Relaxed structures from a DFT study of an O vacancy near the interface of amorphous Al2O3 on amorphous InGa3Zn2O8

They can include metastable forms and reference structures, such as a clean host or a free molecule. Learned potentials proposed many of the starting structures, and made any amorphous part.

A periodic cell (Al52Ga30In10O157Zn20, charge +1, net moment 1 μB), relaxed in r2SCAN:
269
Lattice="11 0 0 0 11 0 0 0 25.3497" pbc="T T T"
Ga 8.353 3.886 0.235
O 7.863 9.375 0.23
O 0.276 9.905 0.294
In 2.507 3.911 0.431
Zn 7.555 0.318 0.707
Zn 3.59 0.675 0.665
O 5.601 7.215 0.747
Ga 5.543 5.248 0.931
Ga 9.581 9.081 0.926
Ga 3.444 7.351 0.997
O 5.793 3.175 1.207
O 8.948 5.432 1.184
O 3.687 5.474 1.173
In 10.975 6.183 1.239
O 1.516 7.722 1.194
O 8.95 2.79 1.63
O 2.979 2.291 1.664
Zn 10.899 2.884 1.689
O 3.288 10.124 1.748
O 0.37 1.003 1.757
Zn 1.447 9.677 1.902
O 6.25 0.304 2.169
O 8.975 10.54 2.158
O 0.798 4.459 2.326
O 9.853 7.779 2.319
Ga 5.999 2.046 2.596
O 6.022 5.497 2.768
Zn 8.31 6.375 2.805
O 3.939 7.847 2.784
Ga 10.31 0.369 3.125
O 7.258 7.975 3.147
Zn 8.6 3.648 3.268
Ga 5.619 7.26 3.312
Ga 2.782 1.992 3.435
Ga 3.859 9.882 3.465
In 7.27 9.99 3.474
O 0.376 9.819 3.6
O 4.612 2.511 3.838
Zn 4.738 4.546 3.799
O 0.962 6.73 3.861
Ga 10.705 8.065 3.943
O 7.215 2.373 3.978
Ga 1.311 4.836 4.066
O 2.852 0.345 4.155
O 10.005 1.786 4.305
O 8.7 5.171 4.337
Zn 2.803 7.145 4.292
O 5.4 9.826 4.476
O 1.739 2.938 4.588
O 3.131 5.213 4.645
O 8.563 10.617 5.013
O 2.913 8.909 5.068
Ga 8.32 1.47 5.217
O 5.149 7.243 5.159
Zn 1.595 10.37 5.151
Ga 5.517 2.461 5.501
O 5.862 4.285 5.515
O 9.957 7.88 5.585
Zn 10.638 3.086 5.758
O 0.612 4.761 5.84
Ga 4.554 8.827 5.987
O 6.667 1.188 6.218
In 7.779 4.916 6.251
Zn 4.821 5.82 6.335
O 8.79 2.847 6.466
In 2.452 3.717 6.53
Zn 10.805 6.372 6.593
O 0.373 10.184 6.576
In 9.159 9.445 6.685
O 4.096 2.332 6.774
O 4.544 10.349 7.128
Ga 6.313 10.745 7.312
O 7.208 9.162 7.417
O 0.793 2.552 7.496
O 9.257 5.646 7.458
Zn 0.129 0.769 7.565
O 6.362 5.999 7.639
O 1.321 7.19 7.586
O 3.647 5.051 7.717
O 4.228 7.923 7.831
Ga 0.953 8.911 7.861
O 9.175 0.362 8.035
O 6.492 3.476 8.21
Ga 5.042 2.231 8.34
In 8.097 2.17 8.444
O 10.205 8.976 8.609
Zn 2.858 6.64 8.67
O 2.201 10.015 8.661
O 6.181 0.878 8.809
Ga 5.312 4.845 8.814
Ga 3.984 9.538 8.774
In 6.314 7.716 8.863
Ga 0.305 2.905 9.293
Zn 9.194 5.347 9.298
O 9.523 3.374 9.556
O 0.175 1 9.747
O 4.484 3.249 9.74
O 1.645 4.03 9.817
O 5.492 9.455 9.858
Ga 9.578 10.938 9.892
O 5.029 6.216 9.989
O 8.024 7.085 9.951
Ga 9.659 7.956 10.05
Zn 1.819 0.089 10.248
O 10.498 6.381 10.339
O 8.206 1.04 10.545
Zn 6.3 0.103 10.656
O 2.444 6.968 10.707
Ga 3.061 3.305 10.836
O 9.787 9.515 11.107
O 2.928 9.846 11.196
In 1.006 5.431 11.328
O 2.401 1.672 11.395
In 9.161 2.619 11.72
Ga 4.3 6.458 11.694
Zn 7.723 6.308 11.794
O 5.29 1.016 12.046
O 0.024 3.56 12.038
O 3.396 4.697 12.041
Ga 2.214 8.388 11.991
O 8.166 4.473 12.112
O 5.986 7.005 12.352
Zn 3.657 0.151 12.477
O 10.268 1.053 12.818
Ga 1.054 1.494 12.764
Ga 9.822 9.093 12.95
O 8.453 7.843 12.981
O 0.621 8.323 13.014
O 3.478 7.547 13.055
Ga 6.156 1.871 13.395
O 0.712 5.649 13.368
O 1.973 0.003 13.463
Ga 6.682 8.277 13.532
O 8.005 2.123 13.605
O 5.963 3.69 13.627
Zn 4.102 4.182 13.747
Al 7.811 4.099 13.818
O 6.565 10.078 13.763
Al 0.172 4.05 13.857
O 1.391 2.75 14
Al 0.733 7.085 14.333
O 9.722 10.039 14.504
Ga 9.439 0.953 14.602
O 9.529 4.015 14.559
O 7.493 5.624 14.764
Al 3.762 7.538 14.885
O 4.206 5.726 15.014
O 5.51 1.383 15.109
O 5.778 7.635 15.099
O 3.422 9.346 15.12
Al 2.046 10.486 15.137
O 2.111 6.852 15.34
O 10.341 7.308 15.343
Al 6.478 10.87 15.313
O 3.309 3.451 15.5
Al 5.884 5.807 15.62
Al 8.773 6.519 15.716
Al 1.52 2.52 15.796
O 0.841 4.297 15.807
O 8.064 0.408 15.909
O 10.569 1.922 15.866
Al 2.546 5.147 15.854
O 2.341 0.967 16.03
Al 9.984 9.013 16.022
O 0.735 9.661 16.038
O 8.29 8.236 16.098
Al 4.812 2.72 16.16
Al 9.851 3.585 16.364
O 5.858 4.141 16.46
O 5.784 9.825 16.524
Al 6.629 8.234 16.746
Al 4.12 9.394 16.769
O 8.157 2.893 16.949
O 9.04 5.202 16.905
O 4.1 7.67 17.012
O 6.736 6.388 17.169
Al 7.373 4.442 17.357
Al 8.034 1.236 17.48
O 2.645 5.306 17.601
O 4.389 1.976 17.662
O 2.967 10.232 17.673
O 1.63 2.595 17.75
Al 1.226 9.651 17.771
Al 2.767 1.06 17.915
Al 2.928 6.984 18.141
O 10.257 9.146 18.072
O 10.41 3.497 18.179
O 1.478 7.983 18.236
O 6.612 0.64 18.335
Al 1.284 4.349 18.366
O 9.445 0.843 18.473
Al 0.007 1.829 18.522
O 6.927 8.555 18.473
O 0.98 0.241 18.57
O 0.215 5.75 18.586
Al 9.554 5.079 18.948
Al 7.336 6.851 18.934
Al 10.84 7.455 18.954
O 7.602 4.803 19.077
O 9.085 6.89 19.069
Al 5.218 1.586 19.216
Al 9.54 10.275 19.336
Al 6.462 10.085 19.391
O 4.803 9.376 19.64
O 3.476 0.975 19.673
O 3.541 6.809 19.767
O 6.053 2.933 20.134
O 1.976 4.258 20.079
O 6.044 6.457 20.088
O 0.56 1.926 20.235
O 8.05 10.107 20.224
Al 1.077 0.177 20.468
Al 6.23 4.719 20.53
O 5.791 0.483 20.626
Al 4.989 7.851 20.625
O 2.194 9.765 20.588
O 9.872 4.722 20.67
O 0.27 7.521 20.675
Al 3.87 10.503 20.671
Al 3.028 5.514 20.828
O 10.534 10.339 20.759
Al 1.388 3.044 21.255
O 4.456 4.624 21.401
Al 6.656 1.834 21.487
Al 0.123 5.849 21.536
Al 1.814 8.171 21.531
O 6.335 8.605 21.6
O 1.878 6.265 21.93
O 3.678 8.199 21.881
Al 7.697 9.586 21.888
O 8.338 2.359 21.974
O 7.273 4.895 22.033
Al 8.961 4.226 22.146
O 1.09 0.431 22.264
O 2.768 2.468 22.265
O 0.48 3.987 22.399
O 3.997 10.941 22.483
Al 10.713 10.194 22.583
Al 4.211 3.414 22.674
O 9.185 9.07 22.715
O 7.19 0.115 22.849
O 5.703 2.475 22.85
O 9.858 6.046 22.769
Al 2.564 0.836 23.042
O 0.906 8.851 23.037
Al 6.656 5.778 23.448
Al 8.529 1.371 23.463
O 5.08 6.399 23.468
Al 9.321 7.487 23.55
Al 4.287 7.921 23.483
Al 5.459 10.814 23.521
O 10.03 0.485 23.878
O 9.313 3.779 23.951
Al 0.079 3.98 24.077
O 7.654 7.122 24.053
O 5.457 9.155 24.143
O 4.104 3.507 24.437
O 2.96 8.035 24.641
O 2.147 0.561 24.696
Al 5.754 2.601 24.769
O 6.692 4.589 24.834
Al 1.129 8.402 24.781
O 5.168 0.872 24.901
O 7.583 1.921 24.872
O 0.969 5.18 24.997
O 10.342 7.709 24.99
O 0.544 2.61 25.095
Al 6.644 8.208 25.07
Al 0.442 0.762 25.232

A periodic cell (Al52Ga30In10O157Zn20, charge +2), relaxed in r2SCAN:
269
Lattice="11 0 0 0 11 0 0 0 25.3497" pbc="T T T"
Ga 8.355 3.855 0.241
O 7.823 9.396 0.266
O 0.286 9.919 0.324
In 2.514 3.909 0.426
Zn 7.215 0.264 0.537
Zn 3.611 0.705 0.661
O 5.585 7.203 0.728
Ga 5.556 5.249 0.933
Ga 3.467 7.334 0.982
Ga 9.564 9.132 0.952
O 5.806 3.182 1.215
O 8.924 5.426 1.204
O 3.696 5.457 1.189
O 1.528 7.706 1.213
In 10.964 6.185 1.259
O 2.987 2.309 1.682
O 8.982 2.829 1.686
Zn 10.921 2.901 1.718
O 0.374 1.023 1.812
O 3.3 10.162 1.753
Zn 1.479 9.644 1.903
O 6.214 0.33 2.198
O 9.839 7.781 2.317
O 9.021 10.487 2.269
O 0.769 4.483 2.397
Ga 6.069 2.084 2.621
O 6.032 5.503 2.775
Zn 8.284 6.45 2.758
O 3.954 7.868 2.767
O 7.219 8.007 3.09
Ga 10.369 0.327 3.182
Zn 8.563 3.834 3.218
Ga 5.609 7.26 3.342
In 7.271 10.008 3.447
Ga 2.801 2.019 3.453
Ga 3.891 9.937 3.455
O 0.435 9.768 3.611
Zn 4.694 4.55 3.744
O 4.65 2.513 3.845
O 7.328 2.445 3.933
O 0.882 6.73 3.928
Ga 10.652 8.08 3.947
Ga 1.33 4.835 4.131
O 2.868 0.374 4.181
Zn 2.719 7.212 4.167
O 8.649 5.293 4.375
O 5.408 9.839 4.47
O 1.848 3.02 4.637
O 3.16 5.341 4.592
O 10.16 1.45 4.663
O 2.945 8.901 5.059
O 8.305 10.635 5.142
Ga 8.296 1.528 5.217
O 5.277 7.261 5.207
Zn 1.636 10.334 5.151
O 5.751 4.309 5.525
Ga 5.399 2.501 5.562
O 9.884 7.953 5.6
O 0.751 4.939 5.967
Ga 4.581 8.824 5.965
O 6.612 1.303 6.233
In 7.617 5.066 6.208
Zn 4.638 5.844 6.271
O 8.65 2.95 6.471
O 0.352 10.288 6.535
Zn 10.791 1.145 6.578
In 2.37 3.664 6.638
Zn 10.281 3.905 6.556
Zn 10.887 6.606 6.604
In 9.155 9.544 6.704
O 4.021 2.328 6.853
O 4.589 10.34 7.094
Ga 6.343 10.783 7.245
O 9.361 5.516 7.37
O 0.647 2.616 7.511
O 7.257 9.228 7.541
O 6.314 6.038 7.617
O 3.565 5.101 7.726
O 1.268 7.44 7.683
O 4.208 7.948 7.848
O 9.223 0.524 7.887
Ga 0.954 9.186 7.909
O 6.438 3.512 8.246
Ga 5.026 2.241 8.387
In 8.035 2.19 8.466
O 2.282 10.207 8.636
Zn 2.801 6.73 8.682
O 10.183 9.182 8.692
O 6.151 0.874 8.797
Ga 5.241 4.879 8.789
Ga 4.012 9.584 8.759
In 6.291 7.735 8.886
Zn 9.191 5.37 9.281
Ga 0.269 2.778 9.352
O 9.498 3.392 9.521
O 4.418 3.283 9.733
Ga 9.648 10.922 9.733
O 1.593 3.976 9.805
O 8.052 7.067 9.896
O 5.479 9.461 9.885
O 0.141 1.022 9.982
O 5.029 6.233 9.987
Ga 9.655 8.005 10.088
O 10.537 6.433 10.232
Zn 1.819 0.133 10.272
O 8.235 0.999 10.447
Zn 6.338 0.092 10.649
O 2.421 6.956 10.702
Ga 3.02 3.319 10.855
O 9.736 9.552 11.121
O 2.902 9.833 11.175
In 0.962 5.42 11.298
O 2.425 1.678 11.427
In 9.156 2.566 11.711
Ga 4.29 6.458 11.693
Zn 7.714 6.297 11.791
O 5.295 0.996 12.018
O 10.998 3.554 12.015
O 3.375 4.711 12.04
Ga 2.199 8.384 11.991
O 8.172 4.462 12.076
O 5.985 7.014 12.325
Zn 3.664 0.125 12.468
Ga 1.046 1.474 12.77
O 10.258 1.058 12.86
Ga 9.804 9.114 12.947
O 3.477 7.554 13.041
O 8.448 7.84 12.951
O 0.602 8.32 12.993
O 0.67 5.649 13.333
Ga 6.133 1.877 13.373
Ga 6.68 8.276 13.524
O 1.974 10.987 13.453
O 7.98 2.119 13.561
O 5.947 3.697 13.585
Zn 4.089 4.186 13.747
O 6.566 10.077 13.746
Al 0.155 4.045 13.845
Al 7.804 4.095 13.788
O 1.38 2.75 13.986
Al 0.713 7.078 14.312
O 9.513 3.992 14.545
O 9.714 10.034 14.513
Ga 9.439 0.951 14.621
O 7.489 5.625 14.737
Al 3.754 7.539 14.88
O 4.201 5.73 15.006
O 5.495 1.386 15.086
O 5.775 7.636 15.084
O 3.42 9.347 15.108
Al 2.043 10.484 15.136
O 2.099 6.847 15.308
O 10.332 7.302 15.333
Al 6.47 10.874 15.295
O 3.3 3.454 15.491
Al 5.883 5.807 15.605
Al 8.762 6.518 15.707
Al 1.512 2.524 15.789
O 0.829 4.302 15.784
Al 2.534 5.151 15.847
O 8.051 0.424 15.898
O 10.568 1.923 15.877
O 2.335 0.97 16.02
Al 9.985 9.004 16.024
O 0.735 9.657 16.036
O 8.285 8.236 16.09
Al 4.804 2.721 16.152
Al 9.842 3.586 16.361
O 5.86 4.139 16.437
O 5.781 9.829 16.508
Al 6.625 8.238 16.736
Al 4.117 9.399 16.758
O 9.033 5.202 16.891
O 8.152 2.893 16.953
O 4.09 7.673 16.997
O 6.731 6.388 17.156
Al 7.368 4.442 17.351
Al 8.027 1.237 17.481
O 2.635 5.313 17.593
O 4.39 1.98 17.657
O 1.627 2.601 17.744
O 2.967 10.238 17.666
Al 1.226 9.654 17.769
Al 2.766 1.066 17.911
Al 2.929 6.987 18.141
O 10.255 9.147 18.07
O 10.407 3.504 18.177
O 1.479 7.988 18.24
O 6.606 0.639 18.335
Al 1.282 4.353 18.369
O 9.439 0.84 18.471
Al 0.002 1.832 18.515
O 6.917 8.558 18.463
O 0.978 0.244 18.57
O 0.213 5.755 18.588
Al 9.552 5.084 18.948
Al 7.334 6.856 18.925
Al 10.839 7.459 18.953
O 7.597 4.812 19.072
O 9.083 6.894 19.063
Al 5.219 1.591 19.216
Al 9.537 10.273 19.335
Al 6.46 10.089 19.387
O 4.805 9.384 19.65
O 3.482 0.98 19.67
O 3.548 6.811 19.766
O 6.055 2.943 20.132
O 1.973 4.263 20.081
O 6.054 6.472 20.098
O 0.554 1.931 20.232
O 8.046 10.094 20.223
Al 1.064 0.182 20.468
Al 6.236 4.73 20.528
O 5.802 0.493 20.638
Al 4.989 7.859 20.632
O 2.186 9.775 20.593
O 9.873 4.734 20.675
O 0.263 7.531 20.678
Al 3.859 10.509 20.667
Al 3.027 5.519 20.829
O 10.523 10.343 20.764
Al 1.378 3.051 21.253
O 4.457 4.629 21.405
Al 6.665 1.852 21.48
Al 0.119 5.863 21.536
Al 1.808 8.178 21.534
O 6.319 8.623 21.632
O 1.875 6.27 21.93
O 3.669 8.207 21.883
Al 7.701 9.587 21.89
O 8.345 2.365 21.983
O 7.279 4.897 22.035
Al 8.971 4.231 22.152
O 1.078 0.437 22.269
O 2.759 2.473 22.263
O 0.473 3.984 22.411
O 3.986 10.955 22.486
Al 10.71 10.2 22.591
Al 4.208 3.408 22.664
O 9.184 9.074 22.729
O 9.867 6.052 22.785
O 7.207 0.113 22.872
O 5.701 2.467 22.85
Al 2.549 0.846 23.042
O 0.901 8.855 23.05
Al 6.659 5.783 23.444
Al 8.546 1.383 23.474
O 5.084 6.408 23.465
Al 4.282 7.926 23.481
Al 5.462 10.807 23.48
Al 9.327 7.494 23.563
O 10.039 0.491 23.9
O 9.319 3.782 23.965
Al 0.082 3.982 24.09
O 7.658 7.125 24.067
O 5.445 9.164 24.155
O 4.103 3.481 24.437
O 2.954 8.031 24.645
O 2.159 0.585 24.709
Al 5.774 2.636 24.757
O 6.688 4.582 24.826
Al 1.122 8.401 24.791
O 5.256 0.844 24.924
O 7.594 1.962 24.876
O 0.965 5.179 25.026
O 10.332 7.731 25.015
O 0.549 2.618 25.125
Al 6.634 8.203 25.065
Al 0.447 0.77 25.26

A periodic cell (Al52Ga30In10O157Zn20, charge +1, net moment 1 μB), relaxed in r2SCAN:
269
Lattice="11 0 0 0 11 0 0 0 25.3497" pbc="T T T"
Ga 8.366 3.876 0.235
O 7.867 9.399 0.235
O 0.287 9.915 0.305
In 2.519 3.921 0.436
Zn 7.551 0.333 0.708
Zn 3.602 0.707 0.67
O 5.59 7.212 0.704
Ga 5.558 5.256 0.93
Ga 9.587 9.108 0.924
Ga 3.482 7.352 0.974
O 5.802 3.193 1.215
O 8.949 5.427 1.214
O 3.7 5.475 1.182
O 1.538 7.72 1.2
In 10.992 6.189 1.286
O 2.978 2.313 1.684
O 8.988 2.82 1.66
Zn 10.931 2.894 1.712
O 3.29 10.152 1.743
O 0.366 1.011 1.797
Zn 1.463 9.663 1.901
O 6.243 0.336 2.162
O 8.991 10.554 2.188
O 9.832 7.8 2.309
O 0.796 4.465 2.381
Ga 6.053 2.079 2.616
O 6.032 5.513 2.769
Zn 8.282 6.453 2.76
O 3.961 7.873 2.76
O 7.213 8.016 3.067
Ga 10.343 0.341 3.177
Zn 8.575 3.826 3.207
Ga 5.608 7.263 3.356
Ga 2.798 2.021 3.458
Ga 3.871 9.921 3.451
In 7.246 10.012 3.452
O 0.399 9.778 3.597
Zn 4.701 4.544 3.742
O 4.647 2.502 3.846
O 7.339 2.444 3.897
O 0.872 6.722 3.851
Ga 10.646 8.077 3.949
Ga 1.335 4.828 4.127
Zn 2.707 7.209 4.145
O 2.846 0.365 4.161
O 8.646 5.294 4.358
O 5.39 9.835 4.462
O 10.161 1.492 4.636
O 1.85 3.022 4.641
O 3.16 5.351 4.564
O 2.929 8.896 5.041
Zn 1.619 10.336 5.148
O 8.373 10.635 5.071
Ga 8.292 1.534 5.199
O 5.269 7.261 5.21
O 5.741 4.301 5.512
Ga 5.379 2.493 5.58
O 9.88 7.941 5.595
O 0.743 4.951 5.949
Ga 4.561 8.82 5.973
O 6.604 1.264 6.177
In 7.612 5.059 6.2
Zn 4.632 5.835 6.27
O 8.627 2.958 6.455
Zn 10.272 3.904 6.543
O 0.338 10.284 6.527
Zn 10.773 1.142 6.572
Zn 10.872 6.603 6.628
In 2.351 3.659 6.657
In 9.14 9.543 6.69
O 4.004 2.315 6.862
O 4.566 10.347 7.086
Ga 6.321 10.786 7.246
O 9.354 5.51 7.37
O 0.622 2.622 7.505
O 7.229 9.218 7.49
O 6.309 6.035 7.609
O 3.559 5.101 7.729
O 1.259 7.442 7.686
O 4.196 7.954 7.841
O 9.208 0.526 7.875
Ga 0.937 9.189 7.914
O 6.407 3.498 8.217
Ga 4.993 2.229 8.41
In 8.024 2.198 8.463
O 2.268 10.213 8.632
Zn 2.794 6.732 8.678
O 10.162 9.183 8.691
O 6.15 0.875 8.789
Ga 5.24 4.878 8.789
Ga 4 9.592 8.759
In 6.288 7.737 8.873
Ga 0.255 2.779 9.348
Zn 9.18 5.371 9.283
O 9.483 3.396 9.532
Ga 9.634 10.92 9.729
O 4.428 3.29 9.761
O 1.586 3.971 9.808
O 8.044 7.064 9.901
O 5.476 9.461 9.876
O 0.124 1.028 9.997
O 5.032 6.236 9.987
Ga 9.648 8.006 10.089
O 10.531 6.432 10.236
Zn 1.809 0.141 10.263
O 8.224 0.994 10.456
Zn 6.343 0.085 10.644
O 2.423 6.957 10.709
Ga 3.013 3.319 10.86
O 9.736 9.546 11.132
O 2.891 9.838 11.176
In 0.957 5.42 11.297
O 2.422 1.678 11.442
In 9.147 2.562 11.706
Ga 4.282 6.462 11.688
Zn 7.705 6.291 11.784
O 5.301 0.991 12.025
O 10.989 3.554 12.025
O 3.368 4.715 12.048
Ga 2.192 8.387 11.991
O 8.166 4.459 12.095
O 5.979 7.004 12.339
Zn 3.656 0.133 12.453
Ga 1.041 1.47 12.773
O 10.252 1.06 12.875
O 3.473 7.558 13.048
O 8.448 7.826 12.973
O 0.603 8.32 13.009
Ga 9.801 9.107 12.951
O 0.675 5.644 13.344
Ga 6.134 1.87 13.379
Ga 6.68 8.269 13.527
O 1.972 10.987 13.462
O 7.981 2.119 13.583
O 5.945 3.69 13.612
Zn 4.089 4.186 13.744
Al 0.148 4.04 13.837
Al 7.803 4.087 13.801
O 6.571 10.068 13.761
O 1.369 2.746 13.998
Al 0.718 7.074 14.318
O 9.712 10.028 14.52
Ga 9.438 0.949 14.627
O 9.516 3.997 14.56
O 7.488 5.614 14.756
Al 3.754 7.536 14.879
O 4.201 5.726 15.014
O 5.498 1.38 15.098
O 5.776 7.63 15.094
O 3.419 9.342 15.12
Al 2.043 10.481 15.139
O 2.101 6.844 15.32
O 10.339 7.297 15.345
Al 6.473 10.87 15.305
O 3.299 3.45 15.496
Al 5.88 5.802 15.615
Al 8.768 6.512 15.708
Al 1.509 2.52 15.795
O 0.83 4.297 15.81
O 8.054 0.418 15.909
O 10.568 1.919 15.895
Al 2.535 5.146 15.853
O 2.334 0.966 16.029
Al 9.986 8.999 16.024
O 0.735 9.656 16.043
O 8.288 8.227 16.1
Al 4.806 2.719 16.154
Al 9.851 3.588 16.368
O 5.856 4.136 16.454
O 5.783 9.825 16.519
Al 6.626 8.232 16.741
Al 4.119 9.394 16.766
O 9.037 5.203 16.903
O 8.156 2.894 16.959
O 4.096 7.67 17.011
O 6.73 6.384 17.168
Al 7.37 4.443 17.356
Al 8.032 1.238 17.485
O 2.64 5.309 17.599
O 4.391 1.976 17.66
O 2.969 10.235 17.674
O 1.631 2.596 17.753
Al 1.228 9.652 17.774
Al 2.768 1.062 17.915
Al 2.929 6.984 18.143
O 10.257 9.145 18.079
O 10.41 3.502 18.186
O 1.48 7.985 18.242
O 6.61 0.639 18.338
Al 1.281 4.351 18.367
O 9.442 0.842 18.479
Al 0.006 1.831 18.518
O 6.924 8.556 18.469
O 0.979 0.242 18.574
O 0.214 5.754 18.59
Al 7.337 6.853 18.93
Al 9.554 5.081 18.951
Al 10.84 7.458 18.956
O 7.603 4.806 19.078
O 9.085 6.891 19.074
Al 5.22 1.588 19.217
Al 9.541 10.275 19.34
Al 6.463 10.086 19.389
O 4.808 9.381 19.648
O 3.481 0.978 19.675
O 3.545 6.811 19.769
O 6.058 2.937 20.135
O 1.974 4.263 20.082
O 6.049 6.462 20.091
O 0.56 1.93 20.237
O 8.05 10.102 20.228
Al 1.074 0.183 20.471
Al 6.236 4.724 20.53
O 5.797 0.489 20.634
Al 4.993 7.854 20.629
O 2.192 9.774 20.593
O 9.879 4.726 20.677
O 0.272 7.527 20.678
Al 3.871 10.507 20.676
Al 3.03 5.517 20.829
O 10.531 10.345 20.766
Al 1.387 3.049 21.259
O 4.459 4.624 21.397
Al 6.662 1.843 21.487
Al 0.128 5.858 21.537
Al 1.817 8.177 21.533
O 6.335 8.607 21.615
O 1.883 6.271 21.933
O 3.678 8.212 21.879
Al 7.699 9.589 21.894
O 8.344 2.365 21.983
O 7.282 4.901 22.034
Al 8.969 4.232 22.151
O 1.089 0.437 22.271
O 2.77 2.473 22.269
O 0.488 3.991 22.413
O 3.997 10.951 22.49
Al 10.716 10.2 22.59
Al 4.215 3.417 22.673
O 9.188 9.078 22.725
O 9.867 6.055 22.775
O 7.198 0.122 22.86
O 5.711 2.483 22.854
Al 2.563 0.843 23.049
O 0.908 8.855 23.043
Al 6.666 5.79 23.445
O 5.089 6.407 23.439
Al 8.534 1.373 23.468
Al 4.3 7.931 23.475
Al 5.462 10.829 23.523
Al 9.333 7.495 23.559
O 10.033 0.491 23.895
O 9.323 3.792 23.958
Al 0.087 3.987 24.091
O 7.664 7.132 24.063
O 5.46 9.169 24.146
O 4.11 3.517 24.438
O 2.967 8.036 24.632
O 2.151 0.579 24.707
Al 5.762 2.62 24.772
O 6.704 4.595 24.83
Al 1.136 8.398 24.784
O 5.182 0.889 24.905
O 7.601 1.943 24.884
O 0.968 5.184 25.028
O 10.351 7.716 25.003
O 0.547 2.616 25.115
Al 6.652 8.225 25.068
Al 0.447 0.771 25.252
